Relaxed structures from a DFT study of H2S adsorbed on Si(100)-(2×1), with one F on each dimer atom

They can include metastable forms and reference structures, such as a clean host or a free molecule. Learned potentials proposed many of the starting structures, and made any amorphous part.

A slab (F8H18SSi56), relaxed in r2SCAN+rVV10 with the first 32 atoms held:
83
Lattice="10.8715 0 0 0 10.8715 0 0 0 27" pbc="T T F"
H 0.805 0.805 5.004
H 6.24 0.804 5
H 1.912 1.912 5.004
H 7.35 1.914 5
H 3.523 3.523 5.004
H 8.957 3.522 5
H 4.63 4.63 5.004
H 10.068 4.632 5
H 0.804 6.24 5
H 6.241 6.241 5.004
H 7.348 7.348 5.004
H 1.914 7.35 5
H 3.522 8.957 5
H 8.959 8.959 5.004
H 4.632 10.068 5
H 10.066 10.066 5.004
Si 0 0 5.927
Si 5.436 0 5.927
Si 2.718 2.718 5.927
Si 8.154 2.718 5.927
Si 0 5.436 5.927
Si 5.436 5.436 5.927
Si 2.718 8.154 5.927
Si 8.154 8.154 5.927
Si 4.077 1.359 7.286
Si 9.513 1.359 7.286
Si 1.359 4.077 7.286
Si 6.795 4.077 7.286
Si 4.077 6.795 7.286
Si 9.513 6.795 7.286
Si 1.359 9.513 7.286
Si 6.795 9.513 7.286
Si 8.136 0.016 8.643
Si 5.451 2.7 8.641
Si 10.853 2.742 8.644
Si 8.179 5.417 8.643
Si 2.693 5.455 8.643
Si 0.019 8.129 8.643
Si 5.421 8.172 8.642
Si 2.736 10.857 8.642
Si 1.363 1.37 9.933
Si 4.067 4.074 9.931
Si 6.806 6.798 9.931
Si 9.51 9.502 9.932
Si 6.798 1.364 10.059
Si 9.524 4.088 10.075
Si 1.344 6.782 10.074
Si 4.075 9.512 10.059
Si 5.437 5.436 11.238
Si 0.001 10.87 11.24
Si 2.704 2.735 11.281
Si 8.17 8.138 11.281
Si 5.437 0.003 11.441
Si 8.16 2.726 11.446
Si 2.709 8.147 11.438
Si 10.87 5.434 11.505
Si 9.571 1.306 12.704
Si 4.029 1.411 12.714
Si 6.742 4.136 12.707
Si 4.125 6.737 12.696
Si 6.846 9.467 12.71
Si 1.303 9.562 12.703
Si 1.411 4.026 12.796
Si 9.457 6.84 12.798
Si 2.235 0.476 13.909
Si 0.514 2.166 13.93
Si 4.953 3.208 13.914
Si 3.265 4.934 13.938
Si 7.591 5.955 13.934
Si 5.906 7.675 13.901
Si 10.364 8.696 13.93
Si 8.643 10.39 13.911
F 2.619 0.079 15.413
F 5.357 2.82 15.415
F 5.511 8.062 15.405
F 8.259 10.786 15.416
F 0.112 2.409 15.466
F 3.02 5.36 15.462
F 7.801 5.576 15.482
F 10.767 8.427 15.463
S 0.017 5.254 16.105
H 9.789 4.53 16.352
H 10.276 6.401 16.432
